Relaxed structures from a DFT study of the aqueous equilibrium [Hf(OH)6]²⁻ + C4H6O6 ⇌ [Hf(C4H3O6)(OH)3(H2O)]²⁻ + 2 H2O; ligand, in any protonation state: L-tartrate

They can include metastable forms and fragments. Learned potentials proposed many of the starting structures.

A dissolved species (4 C, 6 H, 1 Hf and 9 O atoms, charge -2, singlet), relaxed in B3LYP-D4 in a continuum of water:
20
pbc="F F F"
Hf 1.124 -0.753 -1.121
O 1.601 0.61 0.619
C 0.772 0.591 1.606
O 0.859 1.306 2.615
C -0.397 -0.398 1.415
O -0.022 -1.383 0.504
C -1.657 0.338 0.882
O -2.264 1.123 1.888
C -1.385 1.188 -0.373
O -0.59 0.718 -1.256
O -1.973 2.281 -0.464
H -0.664 -0.821 2.4
H -2.345 -0.467 0.559
O 2.595 -2.131 -0.825
O 0.196 -1.759 -2.636
O 2.274 0.558 -2.192
H -2.543 1.949 1.448
H 2.494 -2.876 -0.218
H -0.664 -1.485 -2.982
H 2.589 1.412 -1.869

A dissolved species (4 C, 8 H, 1 Hf and 10 O atoms, charge -2, singlet), relaxed in B3LYP-D4 in a continuum of water:
23
pbc="F F F"
Hf -1.534 -0.804 0.679
O -1.691 0.491 -1.139
C -0.665 0.7 -1.886
O -0.665 1.393 -2.913
C 0.63 0.026 -1.399
O 0.339 -0.9 -0.382
C 1.612 1.113 -0.899
O 1.01 2.045 -0.016
C 2.832 0.495 -0.184
O 2.595 -0.58 0.541
O 3.942 1.008 -0.235
H 1.102 -0.474 -2.265
H 1.994 1.675 -1.763
O -0.743 0.951 1.601
O -0.864 -1.92 2.265
O -3.467 -0.298 1.155
O -2.246 -2.497 -0.274
H -3.743 0.614 1.317
H -0.293 -1.52 2.935
H -1.658 -3.167 -0.648
H -0.502 0.939 2.537
H 0.402 1.591 0.651
H 1.612 -0.879 0.324

A dissolved species (4 C, 10 H, 1 Hf and 11 O atoms, charge -2, singlet), relaxed in B3LYP-D4 in a continuum of water:
26
pbc="F F F"
Hf 0.477 1.185 -2.088
O -1.235 0.551 -0.809
C -1.618 -0.538 -0.249
O -2.118 -1.509 -0.831
C -1.411 -0.601 1.275
O -1.096 0.67 1.812
C -0.334 -1.641 1.624
O 0.929 -1.29 1.064
C -0.175 -1.817 3.155
O 1 -1.676 3.594
O -1.197 -2.104 3.82
H -2.355 -0.957 1.717
H -0.663 -2.613 1.217
O 2.137 1.783 -3.111
O 1.594 1.093 -0.028
O -0.724 1.149 -3.736
O 0.061 3.087 -1.432
O 1.029 -0.795 -2.025
H -1.628 0.812 -3.679
H 2.749 1.142 -3.499
H 1.543 -1.368 1.829
H 1.085 -1.297 -1.199
H 1.333 0.271 0.467
H 0.035 3.397 -0.518
H -0.85 1.232 1.054
H 1.432 1.836 0.574

A dissolved species (4 C, 6 H, 1 Hf and 9 O atoms, charge -2, singlet), relaxed in B3LYP-D4 in a continuum of water:
20
pbc="F F F"
Hf 0.561 -0.707 -1.458
O 1.326 1.132 -0.389
C 1.227 1.131 0.896
O 1.565 2.071 1.631
C 0.599 -0.157 1.467
O 0.773 -1.197 0.556
C -0.919 0.045 1.733
O -1.143 0.861 2.864
C -1.689 0.592 0.516
O -1.38 0.148 -0.641
O -2.587 1.425 0.736
H 1.07 -0.375 2.443
H -1.318 -0.973 1.91
O 0.35 0.565 -3.046
O 2.368 -1.502 -1.958
O -0.561 -2.282 -2.109
H -1.509 -2.351 -1.936
H 2.741 -1.394 -2.844
H -1.893 1.439 2.627
H 0.419 1.527 -2.998

A dissolved species (4 C, 6 H, 1 Hf and 9 O atoms, charge -2, singlet), relaxed in B3LYP-D4 in a continuum of water:
20
pbc="F F F"
Hf 0.932 -0.799 -1.11
O 1.481 0.896 0.3
C 0.833 0.944 1.411
O 0.981 1.818 2.28
C -0.204 -0.187 1.574
O 0.159 -1.263 0.766
C -1.621 0.304 1.169
O -2.157 1.189 2.13
C -1.678 0.938 -0.234
O -0.987 0.401 -1.166
O -2.413 1.93 -0.384
H -0.255 -0.466 2.641
H -2.238 -0.614 1.108
O -0.077 -2.16 -2.255
O 2.634 -1.871 -0.796
O 1.646 0.455 -2.558
H -2.608 1.89 1.622
H 0.373 -2.93 -2.628
H 3.363 -1.869 -1.431
H 1.835 1.395 -2.441

A dissolved species (4 C, 8 H, 1 Hf and 10 O atoms, charge -2, singlet), relaxed in B3LYP-D4 in a continuum of water:
23
pbc="F F F"
Hf -1.171 -1.226 1.019
O -0.354 2.845 -0.009
C -0.551 1.621 0.051
O -0.895 0.99 1.119
C -0.408 0.737 -1.204
O -0.623 -0.597 -0.874
C 0.939 0.96 -1.95
O 0.793 1.956 -2.95
C 2.141 1.317 -1.049
O 2.378 0.589 -0.043
O 2.826 2.308 -1.399
H -1.182 1.093 -1.912
H 1.176 -0.01 -2.422
O -1.238 -1.013 3.071
O -0.978 -3.239 0.764
O -3.175 -1.185 0.671
O 1.129 -1.245 1.294
H 1.559 2.55 -2.817
H -1.46 -1.805 3.582
H -0.122 -3.689 0.748
H -3.825 -1.286 1.379
H 1.59 -0.543 0.731
H 1.451 -1.127 2.2

A dissolved species (4 C, 10 H, 1 Hf and 11 O atoms, charge -2, singlet), relaxed in B3LYP-D4 in a continuum of water:
26
pbc="F F F"
Hf 1.468 -0.051 -0.604
O 0.053 -1.847 -0.401
C -1.203 -1.617 -0.301
O -2.084 -2.495 -0.262
C -1.585 -0.122 -0.226
O -0.463 0.676 -0.423
C -2.282 0.171 1.115
O -1.434 -0.15 2.219
C -2.705 1.654 1.221
O -3.486 2.104 0.348
O -2.227 2.287 2.203
H -2.346 0.046 -1.012
H -3.198 -0.442 1.168
O 2.509 1.286 0.603
O 2.105 1.184 -2.143
O 1.198 -0.607 1.711
O 0.777 -0.91 -2.746
O 2.857 -1.586 -0.659
H 2.577 1.996 -1.919
H 3.783 -1.309 -0.688
H 3.071 1.951 0.186
H 0.683 -1.875 -2.786
H 0.247 -0.471 1.961
H 1.393 -0.661 -3.454
H -1.401 0.69 2.729
H 1.692 0.1 2.159

A dissolved species (4 C, 10 H, 1 Hf and 11 O atoms, charge -2, singlet), relaxed in B3LYP-D4 in a continuum of water:
26
pbc="F F F"
Hf -1.687 -0.514 1.445
O 0.316 0.325 0.813
C 0.661 1.324 0.1
O 0 2.367 -0.065
C 2.026 1.223 -0.597
O 2.154 2.259 -1.554
C 2.31 -0.152 -1.246
O 3.074 -0.966 -0.374
C 1.041 -0.908 -1.688
O 0.155 -0.252 -2.303
O 0.985 -2.129 -1.394
H 2.787 1.348 0.196
H 2.89 0.061 -2.163
O -3.616 -1.138 1.673
O -2.111 -0.235 -0.864
O -2.25 1.469 1.506
O -0.911 -2.284 0.775
O -1.033 -0.737 3.36
H 1.404 2.863 -1.388
H 2.632 -1.838 -0.398
H -3.868 -2.069 1.614
H -2.53 0.617 -1.062
H -1.312 -0.283 -1.46
H -1.649 2.065 1.024
H -0.293 -2.367 0.027
H -1.174 -0.047 4.022

A dissolved species with 12 outer waters (4 C, 30 H, 1 Hf and 21 O atoms, charge -2, singlet), relaxed in B3LYP-D4 in a continuum of water:
56
pbc="F F F"
Hf 0.671 -0.382 -0.185
O 0.802 1.517 1.036
C -0.068 1.675 1.976
O -0.098 2.647 2.744
C -1.116 0.551 2.031
O -0.558 -0.605 1.486
C -2.379 0.954 1.217
O -3.097 1.978 1.87
C -2.061 1.368 -0.228
O -1.218 0.662 -0.879
O -2.647 2.36 -0.695
H -1.434 0.402 3.076
H -2.991 0.035 1.147
O 2.194 -1.43 0.636
O 0.08 -1.886 -1.454
O 1.717 0.759 -1.561
H -3.412 2.593 1.18
H 2.918 -1.764 0.057
H -0.535 -1.645 -2.174
H 1.801 1.718 -1.389
O -4.027 1.601 4.429
H -4.735 2.235 4.619
H -3.808 1.74 3.479
O 4.091 -0.023 -2.543
H 3.983 -0.118 -3.501
H 3.201 0.278 -2.21
O 1.881 -3.694 -2.331
H 1.198 -3.027 -2.046
H 1.883 -3.654 -3.299
O 0.411 1.185 -3.891
H 1.045 1.317 -4.611
H 0.951 0.963 -3.085
O 4.075 -2.441 -1.185
H 4.158 -1.613 -1.713
H 3.359 -2.944 -1.64
O 2.075 -3.182 2.674
H 2.142 -2.537 1.915
H 2.427 -4.014 2.325
O -1.06 -4.011 -0.034
H -0.668 -3.265 -0.544
H -0.97 -3.732 0.905
O 1.375 3.557 -0.823
H 0.582 3.561 -1.409
H 1.116 3.014 -0.051
O -0.723 -3.045 2.602
H 0.24 -3.21 2.723
H -0.741 -2.117 2.252
O -0.799 3.41 -2.599
H -1.506 3.026 -2.037
H -0.449 2.655 -3.121
O -1.448 2.514 5.195
H -1.011 2.547 4.315
H -2.36 2.209 5.001
O -1.696 -0.557 -3.363
H -1.791 -0.087 -2.509
H -0.969 -0.047 -3.782

A dissolved species with 12 outer waters (4 C, 30 H, 1 Hf and 21 O atoms, charge -2, singlet), relaxed in B3LYP-D4 in a continuum of water:
56
pbc="F F F"
Hf 0.786 0.002 -0.176
O 1.211 1.167 1.713
C 0.385 1.017 2.694
O 0.497 1.598 3.784
C -0.784 0.059 2.387
O -0.372 -0.823 1.387
C -2.052 0.814 1.893
O -2.727 1.485 2.938
C -1.777 1.776 0.727
O -0.894 1.442 -0.126
O -2.452 2.822 0.659
H -1.061 -0.47 3.314
H -2.698 0.019 1.476
O 2.127 -1.507 -0.072
O -0.197 -0.705 -1.845
O 1.994 1.419 -1.049
H -3.037 2.333 2.57
H 1.978 -2.372 0.372
H -0.868 -0.112 -2.255
H 2.532 1.107 -1.811
O -1.806 3.64 -2.023
H -0.828 3.728 -1.935
H -2.097 3.45 -1.104
O 1.575 -3.947 1.205
H 1.764 -4.716 0.646
H 0.59 -3.844 1.176
O -2.057 1.047 -3.036
H -1.961 1.977 -2.714
H -1.966 1.105 -3.999
O 0.934 3.788 -1.562
H 1.357 2.883 -1.44
H 1.54 4.291 -2.126
O -1.623 1.342 5.553
H -2.254 1.371 4.808
H -0.771 1.403 5.063
O 4.551 -1.372 -1.199
H 4.77 -2.257 -1.527
H 3.658 -1.47 -0.761
O -1.294 -3.158 -1.688
H -0.876 -2.256 -1.773
H -0.681 -3.761 -2.136
O -1.104 -3.336 1.065
H -1.222 -3.357 0.084
H -0.887 -2.377 1.251
O 3.536 0.311 -3.17
H 3.991 -0.289 -2.534
H 2.8 -0.24 -3.526
O 1.363 -1.235 -3.979
H 0.788 -1.081 -3.179
H 1.587 -2.177 -3.949
O 1.254 4.02 1.247
H 1.317 3.061 1.426
H 1.133 4.065 0.276
O -3.543 -3.661 2.281
H -3.469 -4.44 2.852
H -2.657 -3.581 1.848

A dissolved species with 12 outer waters (4 C, 32 H, 1 Hf and 22 O atoms, charge -2, singlet), relaxed in B3LYP-D4 in a continuum of water:
59
pbc="F F F"
Hf -0.75 -1.045 1.113
O 0.301 2.928 -0.055
C 0.016 1.717 0.041
O -0.228 1.122 1.147
C -0.062 0.838 -1.217
O -0.422 -0.458 -0.856
C 1.253 0.864 -2.062
O 1.141 1.734 -3.175
C 2.513 1.231 -1.257
O 2.775 0.555 -0.222
O 3.2 2.185 -1.696
H -0.835 1.291 -1.862
H 1.386 -0.171 -2.419
O -0.579 -1.012 3.178
O -0.841 -3.039 0.694
O -2.77 -0.747 1.153
O 1.539 -1.284 1.161
H 1.881 2.368 -3.088
H -1.327 -1.47 3.608
H -0.033 -3.539 0.472
H -3.207 -0.949 1.997
H 1.994 -0.594 0.59
H 1.909 -1.213 2.079
O 5.289 3.279 -0.317
H 4.544 2.888 -0.841
H 5.157 4.238 -0.373
O -1.109 4.448 -1.978
H -1.242 3.858 -2.753
H -0.582 3.91 -1.352
O 3.959 2.007 1.81
H 3.534 1.415 1.146
H 4.554 2.546 1.245
O 1.832 3.816 2.14
H 1.237 3.549 1.407
H 2.587 3.188 2.07
O 1.876 -3.855 0.117
H 1.911 -2.95 0.501
H 2.301 -4.422 0.777
O -2.26 -1.524 -2.533
H -2.926 -1.901 -1.915
H -1.553 -1.166 -1.934
O -3.073 -4.178 1.564
H -2.954 -5.121 1.747
H -2.19 -3.853 1.224
O 1.989 -1.071 3.819
H 2.243 -1.904 4.244
H 0.991 -1.093 3.764
O -3.23 0.75 -3.668
H -3.676 0.483 -4.486
H -2.894 -0.097 -3.27
O -4.089 -2.366 -0.569
H -3.924 -3.218 -0.126
H -3.656 -1.719 0.049
O -1.292 2.684 -4.163
H -0.435 2.299 -3.878
H -1.959 1.98 -3.987
O -3.118 -2.376 3.696
H -3.147 -3.095 3.02
H -3.553 -2.742 4.479

A dissolved species with 12 outer waters (4 C, 32 H, 1 Hf and 22 O atoms, charge -2, singlet), relaxed in B3LYP-D4 in a continuum of water:
59
pbc="F F F"
Hf -1.175 -1.778 0.648
O -0.182 2.316 -0.175
C -0.485 1.108 -0.197
O -0.912 0.454 0.819
C -0.382 0.293 -1.494
O -0.678 -1.041 -1.226
C 0.975 0.437 -2.238
O 0.841 1.307 -3.349
C 2.155 0.87 -1.355
O 2.368 0.202 -0.304
O 2.838 1.842 -1.762
H -1.135 0.728 -2.179
H 1.216 -0.58 -2.594
O -1.297 -1.775 2.697
O -0.945 -3.746 0.11
O -3.193 -1.695 0.432
O 1.077 -1.682 1.063
H 1.622 1.894 -3.325
H -0.581 -1.388 3.232
H -0.126 -4.216 0.322
H -3.733 -1.602 1.238
H 1.541 -1.02 0.478
H 1.262 -1.392 1.995
O 0.193 3.335 2.388
H -0.558 2.881 2.829
H 0.098 3.037 1.454
O 4.592 3.292 -0.26
H 3.988 2.756 -0.836
H 5.456 3.253 -0.696
O -4.25 -1.498 -2.107
H -3.919 -1.556 -1.178
H -3.458 -1.703 -2.648
O -1.915 1.629 3.109
H -1.588 1.163 2.305
H -1.746 1.011 3.835
O -1.775 -2.1 -3.408
H -1.343 -1.711 -2.597
H -1.725 -3.066 -3.228
O -0.3 -0.543 -5.257
H 0.107 0.143 -4.692
H -0.793 -1.124 -4.636
O 1.245 -0.78 3.612
H 1.806 -1.242 4.252
H 1.576 0.163 3.593
O 4.079 1.22 1.56
H 4.405 2.014 1.084
H 3.489 0.798 0.885
O -1.661 -4.677 -2.348
H -1.391 -4.356 -1.445
H -0.932 -5.245 -2.638
O 2.187 1.732 3.467
H 2.891 1.624 2.78
H 1.51 2.324 3.06
O -3.896 -1.371 3.314
H -4.235 -2.194 3.695
H -2.921 -1.527 3.193
O 0.015 4.246 -2.143
H -0.037 3.507 -1.494
H -0.269 5.025 -1.643
